Relaxed structures from a DFT study of Zn on B's site at the intrinsic stacking fault on (111) in BN (F-43m)

They can include metastable forms and reference structures, such as a clean host or a free molecule. Learned potentials proposed many of the starting structures, and made any amorphous part.

A guest at one site (B131N132Zn, charge -1), relaxed in r2SCAN:
264
Lattice="7.6573 -4.4209 0 0 8.8419 0 0 0 22.9619" pbc="T T T"
N 3.83 -2.211 1.549
N 6.382 -2.211 1.549
N 0.001 -0.001 1.549
N 2.553 0 1.549
N 5.106 -0.001 1.549
N 1.277 2.21 1.549
N 3.829 2.21 1.549
N 6.382 2.21 1.549
N 0.001 4.42 1.549
N 2.553 4.421 1.549
N 5.105 4.42 1.549
N 1.277 6.631 1.549
B 5.106 -2.948 2.069
B 1.277 -0.737 2.07
B 3.829 -0.737 2.07
B 6.382 -0.737 2.069
B 0.001 1.473 2.07
B 2.553 1.473 2.07
B 5.106 1.473 2.07
B 1.277 3.684 2.07
B 3.829 3.684 2.07
B 6.382 3.684 2.069
B 0.001 5.894 2.069
B 2.553 5.894 2.069
N 5.106 -2.948 3.626
N 1.277 -0.737 3.627
N 3.829 -0.737 3.627
N 6.382 -0.737 3.627
N 0.001 1.473 3.627
N 2.553 1.473 3.628
N 5.105 1.473 3.627
N 1.277 3.683 3.627
N 3.829 3.683 3.627
N 6.382 3.684 3.627
N 0.001 5.894 3.626
N 2.553 5.894 3.627
B 6.382 -3.684 4.15
B 5.105 -1.474 4.15
B 6.382 0.737 4.15
B 1.277 5.157 4.15
B 3.829 5.157 4.15
B 0.001 7.368 4.15
B 2.553 -1.474 4.15
B 1.277 0.737 4.151
B 3.829 0.737 4.151
B 0.001 2.947 4.15
B 2.553 2.947 4.151
B 5.105 2.947 4.15
N 6.382 -3.684 5.703
N 2.553 -1.474 5.705
N 5.105 -1.474 5.703
N 1.277 0.737 5.707
N 3.829 0.737 5.707
N 6.381 0.737 5.703
N 0.001 2.947 5.705
N 2.553 2.946 5.707
N 5.106 2.947 5.705
N 1.277 5.157 5.703
N 3.83 5.157 5.703
N 0.001 7.368 5.703
B 6.381 -2.21 6.228
B 0.001 0 6.23
B 2.553 0.001 6.234
B 5.106 0 6.23
B 1.278 2.21 6.234
B 3.829 2.21 6.234
B 6.383 2.211 6.228
B -0.001 4.421 6.228
B 2.553 4.42 6.23
B 5.107 4.421 6.228
B 1.277 6.63 6.228
B 3.829 6.63 6.228
N 6.379 -2.209 7.778
N 0 -0.001 7.781
N 2.553 -0.002 7.787
N 5.106 -0.001 7.781
N 7.655 0.001 7.778
N 1.276 2.211 7.787
N 3.83 2.211 7.787
N 6.385 2.212 7.778
N 2.553 4.421 7.781
N 5.109 4.422 7.778
N 1.277 6.627 7.778
N 3.829 6.627 7.778
B 5.106 -2.948 8.305
B 7.653 -2.945 8.307
B 3.83 -0.743 8.307
B 6.38 -0.736 8.309
B 2.553 1.473 8.331
B 5.111 1.476 8.307
B 1.272 3.687 8.307
B 3.834 3.687 8.307
B 6.383 3.685 8.309
B 0.001 5.894 8.305
B 2.553 5.892 8.309
B 1.277 8.099 8.307
N 7.641 -2.945 9.848
N 3.835 -0.753 9.848
N 5.122 1.476 9.848
N 1.266 3.697 9.848
N 3.84 3.697 9.848
N 1.271 8.089 9.848
N 5.106 -2.948 9.858
N 6.383 -0.738 9.864
N 2.553 1.473 9.886
N 6.381 3.683 9.864
N 0.001 5.894 9.858
N 2.553 5.895 9.864
B 2.553 -1.471 10.392
B 5.112 -1.483 10.395
B 1.233 0.711 10.391
B 3.874 0.711 10.391
B 6.393 0.735 10.395
B 0.003 2.945 10.392
B 5.103 2.945 10.392
B 7.651 2.938 10.395
B 2.553 2.998 10.391
B 1.273 5.168 10.395
B 3.834 5.168 10.395
B 6.371 5.156 10.395
N 1.068 0.615 11.885
N 4.039 0.615 11.885
N 2.553 3.189 11.885
N 2.553 -1.461 11.963
N 5.137 -1.509 11.972
N 6.428 0.727 11.972
N 0.012 2.94 11.963
N 5.095 2.94 11.963
N 7.627 2.912 11.972
N 6.336 5.148 11.972
N 1.263 5.202 11.972
N 3.844 5.202 11.972
B 7.625 -2.981 12.481
B 5.106 -2.948 12.499
B 3.874 -0.749 12.481
B 6.4 -0.748 12.494
B 5.138 1.44 12.481
Zn 2.553 1.473 12.523
B 1.289 3.729 12.481
B 3.817 3.729 12.481
B 6.364 3.673 12.494
B 0.001 5.894 12.499
B 2.553 5.915 12.494
B 1.232 8.093 12.481
N 5.106 -2.948 14.088
N 1.273 -0.734 14.085
N 3.834 -0.734 14.085
N 6.386 -0.74 14.081
N 0.001 1.468 14.085
N 5.105 1.468 14.085
N 1.282 3.686 14.085
N 3.825 3.686 14.085
N 6.378 3.681 14.081
N 0.001 5.894 14.088
N 2.553 5.899 14.081
N 2.553 1.473 14.339
B 6.383 -3.686 14.603
B 2.553 -1.468 14.595
B 5.106 -1.472 14.603
B 6.381 0.735 14.603
B 0.006 2.944 14.595
B 5.1 2.944 14.595
B 1.279 5.157 14.603
B 3.828 5.157 14.603
B 0.001 7.369 14.603
B 1.28 0.738 14.657
B 3.827 0.738 14.657
B 2.553 2.944 14.657
N 2.553 -1.472 16.177
N 5.109 -1.475 16.18
N 1.256 0.724 16.223
N 3.851 0.724 16.223
N 6.384 0.734 16.18
N 0.003 2.946 16.177
N 5.104 2.946 16.177
N 7.654 2.946 16.18
N 2.553 2.971 16.223
N 1.278 5.161 16.18
N 3.828 5.161 16.18
N 6.379 5.154 16.18
B 3.83 -2.209 16.691
B 6.383 -2.213 16.691
B 2.553 -0.003 16.711
B 5.113 -0.005 16.711
B 1.275 2.211 16.711
B 3.832 2.211 16.711
B 6.381 2.208 16.691
B 0.003 4.42 16.691
B 2.553 4.429 16.711
B 5.103 4.42 16.691
B 7.651 4.416 16.711
B 1.276 6.633 16.691
N 3.83 -2.209 18.266
N 6.383 -2.212 18.266
N 2.553 -0.003 18.277
N 5.113 -0.005 18.278
N 1.275 2.211 18.277
N 3.832 2.211 18.277
N 6.381 2.209 18.266
N 0.003 4.42 18.266
N 2.553 4.429 18.278
N 5.104 4.42 18.266
N 7.651 4.416 18.278
N 1.277 6.633 18.266
B 5.106 -2.948 18.779
B 7.656 -2.949 18.786
B 3.832 -0.738 18.786
B 6.385 -0.739 18.785
B 2.553 1.473 18.788
B 5.108 1.472 18.786
B 1.277 3.686 18.786
B 3.829 3.686 18.786
B 6.379 3.682 18.785
B 0.001 5.894 18.779
B 2.553 5.898 18.785
B 1.275 8.103 18.786
N 5.106 -2.948 20.349
N 0.001 5.894 20.349
N 3.831 -0.738 20.353
N 6.384 -0.739 20.352
N 0 1.473 20.353
N 2.553 1.473 20.354
N 5.107 1.473 20.353
N 1.277 3.685 20.353
N 3.83 3.685 20.353
N 6.379 3.682 20.352
N 2.553 5.897 20.352
N 1.276 8.104 20.353
B 2.553 -1.474 20.869
B 5.107 -1.475 20.867
B 1.276 0.736 20.868
B 3.83 0.736 20.868
B 6.383 0.736 20.867
B 0.001 2.947 20.869
B 2.553 2.948 20.868
B 5.105 2.947 20.869
B 1.277 5.159 20.867
B 3.83 5.159 20.867
B 6.381 5.157 20.867
B 0 7.367 20.867
N 6.381 -3.685 22.432
N 2.553 -1.474 22.432
N 5.106 -1.474 22.432
N 1.277 0.736 22.432
N 3.83 0.736 22.432
N 6.382 0.736 22.432
N 0.001 2.947 22.432
N 2.553 2.947 22.432
N 5.105 2.947 22.432
N 1.277 5.158 22.432
N 3.83 5.158 22.432
N 0 7.367 22.432
B 0.001 -0.001 22.95
B 5.106 -0.001 22.95
B 2.553 4.421 22.95
B 3.83 -2.211 22.95
B 6.382 -2.211 22.95
B 2.553 0 22.95
B 1.277 2.21 22.95
B 3.829 2.21 22.95
B 6.382 2.21 22.95
B 0.001 4.421 22.95
B 5.105 4.421 22.95
B 1.277 6.631 22.95

A guest at one site (B131N132Zn, charge -1), relaxed in r2SCAN:
264
Lattice="7.6573 -4.4209 0 0 8.8419 0 0 0 22.9619" pbc="T T T"
N 3.829 -2.21 1.543
N 6.382 -2.211 1.543
N 0.001 0 1.543
N 2.553 0 1.543
N 5.105 0 1.543
N 1.277 2.21 1.543
N 3.829 2.21 1.543
N 6.382 2.21 1.543
N 0.001 4.421 1.543
N 2.553 4.421 1.543
N 5.106 4.421 1.543
N 1.277 6.632 1.543
B 5.105 -2.947 2.066
B 1.277 -0.736 2.067
B 3.828 -0.736 2.065
B 6.382 -0.737 2.066
B 0.001 1.473 2.067
B 2.553 1.473 2.067
B 5.106 1.474 2.066
B 1.277 3.683 2.065
B 3.829 3.684 2.066
B 6.383 3.685 2.065
B 0.001 5.894 2.066
B 2.553 5.894 2.066
N 5.105 -2.947 3.621
N 1.277 -0.736 3.622
N 3.828 -0.736 3.618
N 6.381 -0.737 3.621
N 0.001 1.473 3.622
N 2.553 1.473 3.622
N 5.106 1.474 3.621
N 1.277 3.682 3.618
N 3.83 3.684 3.621
N 6.383 3.685 3.618
N 0.001 5.894 3.621
N 2.553 5.894 3.621
B 6.382 -3.684 4.146
B 2.553 -1.473 4.146
B 5.102 -1.471 4.143
B 3.829 0.737 4.146
B 6.382 0.737 4.147
B 0.001 2.947 4.146
B 2.553 2.947 4.146
B 5.109 2.95 4.143
B 1.277 5.153 4.143
B 3.829 5.158 4.147
B 0.001 7.369 4.146
B 1.277 0.737 4.15
N 6.381 -3.682 5.697
N 5.097 -1.469 5.691
N 7.656 -1.474 5.697
N 1.277 0.737 5.705
N 3.83 0.739 5.697
N 6.382 0.737 5.7
N 2.555 2.947 5.697
N 5.114 2.952 5.691
N 1.277 5.148 5.691
N 3.829 5.158 5.7
N 0.002 7.367 5.697
N 2.552 7.367 5.697
B 3.824 -2.209 6.225
B 6.369 -2.203 6.215
B 0.001 0 6.234
B 2.552 0 6.234
B 5.101 0.004 6.225
B 1.277 2.21 6.234
B 3.842 2.218 6.215
B 6.387 2.212 6.225
B 0 4.416 6.225
B 2.554 4.416 6.225
B 5.11 4.424 6.225
B 1.277 6.617 6.215
N 6.353 -2.194 7.747
N 3.858 2.227 7.747
N 1.277 6.599 7.747
N 2.555 -0.001 7.786
N 5.101 0.008 7.779
N 7.654 -0.008 7.779
N 1.277 2.213 7.786
N 6.391 2.211 7.779
N 2.557 4.413 7.779
N 5.11 4.429 7.779
N 7.656 4.42 7.786
N 3.82 6.632 7.779
B 5.093 -2.938 8.303
B 7.618 -2.924 8.302
B 3.821 -0.732 8.312
B 6.367 -0.73 8.303
B 2.593 1.497 8.302
B 5.118 1.483 8.303
B 1.277 3.675 8.312
B 3.844 3.69 8.303
B 6.39 3.689 8.312
B 0.002 5.879 8.303
B 2.551 5.879 8.303
B 1.277 8.059 8.302
N 7.458 -2.832 9.79
N 2.753 1.589 9.79
N 1.277 7.874 9.79
N 3.819 -0.731 9.868
N 6.349 -0.706 9.87
N 7.648 1.43 9.87
N 5.148 1.486 9.87
N 1.277 3.672 9.868
N 3.862 3.715 9.87
N 6.392 3.69 9.868
N 2.563 5.851 9.87
N 5.063 5.907 9.87
B 6.35 -3.65 10.379
B 5.086 -1.463 10.393
B 7.613 -1.463 10.379
Zn 1.277 0.737 10.417
B 6.382 0.737 10.391
B 3.861 0.77 10.379
B 2.598 2.958 10.379
B 5.125 2.958 10.393
B 1.277 5.135 10.393
B 3.829 5.158 10.391
B 0.014 7.324 10.379
B 2.54 7.324 10.379
N 6.382 -3.679 11.984
N 5.102 -1.472 11.98
N 7.654 -1.477 11.984
N 3.829 0.742 11.984
N 6.382 0.737 11.982
N 2.557 2.944 11.984
N 5.109 2.949 11.98
N 1.277 5.154 11.98
N 3.829 5.158 11.982
N 0.005 7.366 11.984
N 2.548 7.366 11.984
N 1.277 0.737 12.23
B 5.106 -2.947 12.505
B 3.824 -0.734 12.499
B 6.382 -0.738 12.505
B 5.105 1.473 12.505
B 1.277 3.678 12.499
B 3.829 3.683 12.505
B 6.387 3.687 12.499
B 0.001 5.895 12.505
B 2.553 5.895 12.505
B 1.277 -0.733 12.559
B 0.004 1.472 12.559
B 2.55 1.472 12.559
N 5.102 -2.945 14.094
N 7.638 -2.936 14.139
N 3.826 -0.735 14.094
N 6.378 -0.735 14.094
N 2.573 1.485 14.139
N 5.109 1.476 14.094
N 1.277 3.68 14.094
N 3.833 3.686 14.094
N 6.385 3.686 14.094
N 0.001 5.89 14.094
N 2.553 5.89 14.094
N 1.277 8.082 14.139
B 6.376 -3.681 14.623
B 5.102 -1.472 14.609
B 7.652 -1.471 14.623
B 1.277 0.737 14.634
B 3.835 0.74 14.623
B 6.382 0.737 14.609
B 5.109 2.949 14.609
B 2.559 2.95 14.623
B 1.277 5.154 14.609
B 3.829 5.158 14.609
B 0.001 7.362 14.623
B 2.553 7.362 14.623
N 2.557 -1.477 16.191
N 5.106 -1.474 16.183
N 1.277 0.737 16.196
N 3.834 0.735 16.191
N 6.382 0.737 16.183
N 5.105 2.947 16.183
N 7.654 2.944 16.191
N 0 2.953 16.191
N 2.554 2.953 16.191
N 1.277 5.158 16.183
N 3.829 5.158 16.183
N 6.377 5.156 16.191
B 3.831 -2.212 16.7
B 6.381 -2.21 16.7
B 2.555 -0.001 16.704
B 5.107 -0.001 16.7
B 1.277 2.213 16.704
B 3.83 2.211 16.7
B 6.38 2.209 16.7
B 0.001 4.423 16.7
B 2.553 4.423 16.7
B 5.104 4.42 16.7
B 7.656 4.42 16.704
B 1.277 6.63 16.7
N 3.831 -2.211 18.268
N 6.381 -2.21 18.268
N 2.554 -0.001 18.27
N 5.107 -0.001 18.268
N 1.277 2.212 18.27
N 3.83 2.211 18.268
N 6.38 2.21 18.268
N 0.001 4.423 18.268
N 2.553 4.423 18.268
N 5.104 4.42 18.268
N 1.277 6.631 18.268
N 0 8.841 18.27
B 5.106 -2.948 18.784
B 1.277 -0.737 18.784
B 3.83 -0.738 18.784
B 6.382 -0.737 18.784
B 0 1.474 18.784
B 2.553 1.474 18.784
B 5.105 1.473 18.784
B 1.277 3.685 18.784
B 3.829 3.684 18.784
B 6.381 3.683 18.784
B 0 5.895 18.784
B 2.553 5.895 18.784
N 5.106 -2.948 20.348
N 1.277 -0.737 20.348
N 3.83 -0.737 20.348
N 6.382 -0.737 20.348
N 0.001 1.474 20.348
N 2.553 1.474 20.348
N 5.105 1.473 20.348
N 1.277 3.685 20.348
N 3.829 3.684 20.348
N 6.381 3.684 20.348
N 0 5.895 20.348
N 2.553 5.895 20.348
B 6.382 -3.684 20.866
B 2.553 -1.474 20.866
B 5.106 -1.474 20.866
B 1.277 0.737 20.866
B 3.829 0.737 20.866
B 6.382 0.737 20.866
B 0.001 2.947 20.866
B 2.553 2.947 20.866
B 5.105 2.947 20.866
B 1.277 5.158 20.866
B 3.829 5.158 20.866
B 0 7.368 20.866
N 6.382 -3.684 22.427
N 2.553 -1.474 22.427
N 5.106 -1.474 22.427
N 1.277 0.737 22.426
N 3.829 0.737 22.427
N 6.382 0.737 22.427
N 0.001 2.947 22.427
N 2.553 2.947 22.427
N 5.105 2.947 22.427
N 1.277 5.158 22.427
N 3.829 5.158 22.427
N 0.001 7.368 22.427
B 3.829 -2.211 22.947
B 6.382 -2.211 22.948
B 0.001 0 22.947
B 2.553 0 22.947
B 5.106 0 22.947
B 1.277 2.21 22.947
B 3.829 2.21 22.948
B 6.382 2.21 22.947
B 0.001 4.421 22.947
B 2.553 4.421 22.947
B 5.105 4.421 22.947
B 1.277 6.632 22.948

A guest at one site (B131N132Zn, charge -1), relaxed in r2SCAN:
264
Lattice="7.6573 -4.4209 0 0 8.8419 0 0 0 22.9619" pbc="T T T"
N 3.83 -2.211 1.554
N 6.382 -2.211 1.555
N 0 -0.001 1.554
N 2.553 -0.001 1.554
N 5.106 -0.001 1.554
N 1.277 2.21 1.554
N 3.829 2.209 1.555
N 6.381 2.209 1.554
N 0.001 4.421 1.554
N 2.553 4.421 1.554
N 5.105 4.42 1.554
N 1.277 6.631 1.554
B 5.106 -2.948 2.072
B 1.277 -0.737 2.072
B 3.829 -0.738 2.072
B 6.382 -0.738 2.072
B 0.001 1.473 2.072
B 2.553 1.473 2.072
B 5.105 1.473 2.072
B 1.277 3.684 2.072
B 3.829 3.683 2.072
B 6.381 3.683 2.072
B 0 5.894 2.072
B 2.553 5.894 2.072
N 5.106 -2.948 3.633
N 1.277 -0.737 3.633
N 3.829 -0.738 3.633
N 6.382 -0.738 3.633
N 0.001 1.473 3.633
N 2.553 1.473 3.633
N 5.105 1.473 3.633
N 1.277 3.684 3.633
N 3.829 3.683 3.633
N 6.381 3.683 3.633
N 0 5.894 3.633
N 2.553 5.894 3.633
B 6.382 -3.685 4.154
B 2.553 -1.474 4.154
B 5.106 -1.475 4.153
B 1.277 0.736 4.154
B 3.829 0.736 4.154
B 6.382 0.736 4.153
B 0.001 2.946 4.154
B 2.553 2.946 4.154
B 5.105 2.946 4.153
B 1.277 5.157 4.153
B 3.829 5.157 4.153
B 0.001 7.368 4.154
N 6.382 -3.685 5.711
N 2.553 -1.474 5.711
N 5.106 -1.474 5.71
N 1.277 0.736 5.712
N 3.829 0.736 5.711
N 6.382 0.736 5.71
N 0.001 2.946 5.711
N 2.553 2.946 5.711
N 5.105 2.946 5.71
N 1.277 5.157 5.71
N 3.829 5.157 5.71
N 0.001 7.368 5.711
B 3.829 -2.211 6.233
B 6.382 -2.211 6.234
B 0.001 -0.001 6.235
B 2.553 -0.001 6.235
B 5.105 -0.001 6.233
B 1.277 2.209 6.235
B 3.829 2.21 6.234
B 6.382 2.21 6.233
B 0 4.42 6.233
B 2.553 4.42 6.233
B 5.105 4.42 6.233
B 1.277 6.631 6.234
N 3.829 -2.211 7.786
N 6.382 -2.211 7.789
N 0.001 -0.001 7.79
N 2.553 -0.001 7.79
N 5.105 0 7.786
N 1.277 2.21 7.79
N 3.829 2.21 7.789
N 6.382 2.21 7.786
N 0 4.42 7.786
N 2.553 4.42 7.786
N 5.105 4.421 7.786
N 1.277 6.631 7.789
B 5.105 -2.947 8.312
B 1.277 -0.737 8.318
B 3.83 -0.738 8.312
B 6.381 -0.737 8.312
B 0.001 1.472 8.318
B 2.552 1.472 8.318
B 5.106 1.474 8.312
B 1.277 3.684 8.312
B 3.83 3.684 8.312
B 6.381 3.683 8.312
B 0.001 5.893 8.312
B 2.553 5.893 8.312
N 5.103 -2.947 9.862
N 3.831 -0.739 9.861
N 6.38 -0.736 9.862
N 0 1.473 9.87
N 2.554 1.473 9.87
N 5.108 1.474 9.862
N 1.277 3.686 9.861
N 3.831 3.685 9.862
N 6.379 3.682 9.861
N 0 5.892 9.862
N 2.553 5.892 9.862
N 1.277 8.103 9.87
B 5.105 -1.474 10.396
B 1.277 0.736 10.418
B 3.835 0.734 10.394
B 6.382 0.736 10.394
B 5.105 2.947 10.396
B 7.653 2.943 10.394
B -0.001 2.952 10.394
B 2.554 2.952 10.394
B 1.277 5.157 10.396
B 3.829 5.157 10.394
B 6.376 5.155 10.394
B 2.557 7.364 10.394
N 7.652 -1.457 11.947
N 3.847 0.733 11.947
N 7.646 2.933 11.947
N 2.559 2.963 11.947
N 6.364 5.154 11.947
N 2.565 7.354 11.947
N 5.105 -1.474 11.964
N 1.277 0.736 11.984
N 6.382 0.736 11.959
N 5.106 2.947 11.964
N 1.277 5.157 11.964
N 3.829 5.157 11.959
B 7.613 -2.922 12.493
B 3.827 -0.736 12.494
B 6.375 -0.728 12.499
B 2.598 1.499 12.492
B 5.117 1.474 12.499
B 7.653 1.462 12.499
B 1.277 3.681 12.494
B 3.836 3.693 12.499
B 6.384 3.685 12.494
B 2.558 5.883 12.499
B 5.094 5.895 12.499
B 1.277 8.052 12.492
N 7.447 -2.826 13.985
N 2.763 1.594 13.985
N 1.277 7.861 13.985
N 3.818 -0.731 14.064
N 6.351 -0.703 14.075
N 7.643 1.429 14.075
N 5.151 1.482 14.075
N 1.277 3.671 14.064
N 3.86 3.718 14.075
N 6.393 3.69 14.064
N 2.567 5.85 14.075
N 5.06 5.903 14.075
B 6.349 -3.655 14.579
B 5.087 -1.464 14.593
B 7.616 -1.461 14.579
Zn 1.277 0.736 14.611
B 6.382 0.736 14.598
B 3.862 0.766 14.579
B 2.595 2.96 14.579
B 5.124 2.957 14.593
B 1.277 5.136 14.593
B 3.829 5.157 14.598
B 0.01 7.324 14.579
B 2.543 7.324 14.579
N 6.382 -3.679 16.171
N 5.098 -1.47 16.168
N 7.653 -1.478 16.171
N 3.829 0.742 16.171
N 6.382 0.736 16.174
N 2.558 2.943 16.171
N 5.112 2.951 16.168
N 1.277 5.149 16.168
N 3.829 5.157 16.174
N 0.006 7.365 16.171
N 2.548 7.365 16.171
N 1.277 0.736 16.425
B 6.381 -2.211 16.684
B 0.005 0.002 16.738
B 2.548 0.002 16.738
B 5.101 0.003 16.686
B 1.277 2.204 16.738
B 3.83 2.21 16.684
B 6.387 2.212 16.686
B 0 4.415 16.686
B 2.554 4.415 16.686
B 5.11 4.424 16.686
B 1.277 6.63 16.684
B 3.824 6.633 16.686
N 3.831 -2.212 18.265
N 6.381 -2.211 18.264
N 2.575 -0.013 18.306
N 5.107 -0.002 18.265
N 1.277 2.235 18.306
N 3.83 2.21 18.264
N 6.38 2.209 18.265
N 0.001 4.422 18.265
N 2.553 4.422 18.265
N 5.104 4.419 18.265
N 7.636 4.408 18.306
N 1.277 6.63 18.264
B 7.655 -2.946 18.794
B 3.836 -0.741 18.795
B 6.383 -0.737 18.776
B 2.556 1.475 18.794
B 5.105 1.472 18.776
B 1.277 3.691 18.795
B 3.828 3.684 18.776
B 6.375 3.679 18.795
B 0 5.894 18.776
B 2.554 5.895 18.776
B 5.105 5.893 18.776
B 1.277 8.101 18.794
N 7.655 -2.947 20.361
N 3.836 -0.742 20.362
N 6.383 -0.737 20.351
N 2.555 1.474 20.361
N 5.105 1.472 20.351
N 1.277 3.692 20.362
N 3.828 3.683 20.351
N 6.374 3.679 20.362
N 0 5.895 20.351
N 2.554 5.895 20.351
N 5.106 5.893 20.351
N 1.277 8.102 20.361
B 2.555 -1.476 20.87
B 5.108 -1.476 20.87
B 1.277 0.736 20.871
B 3.831 0.735 20.87
B 6.382 0.736 20.865
B 0 2.949 20.87
B 2.553 2.949 20.87
B 5.102 2.945 20.87
B 7.656 2.945 20.87
B 1.277 5.16 20.87
B 3.829 5.157 20.865
B 6.379 5.156 20.87
N 2.554 -1.475 22.437
N 5.108 -1.476 22.437
N 1.277 0.736 22.437
N 3.83 0.736 22.437
N 6.382 0.736 22.434
N 0 2.948 22.437
N 2.553 2.948 22.437
N 5.103 2.945 22.437
N 1.277 5.16 22.437
N 3.829 5.157 22.434
N 6.381 5.157 22.437
N 0 7.367 22.437
B 3.83 -2.212 22.952
B 6.382 -2.211 22.953
B 2.554 -0.001 22.952
B 5.106 -0.001 22.952
B 1.277 2.21 22.952
B 3.829 2.21 22.953
B 6.381 2.209 22.952
B 0.001 4.421 22.952
B 2.553 4.421 22.952
B 5.104 4.42 22.952
B 1.277 6.631 22.953
B 0 8.841 22.952
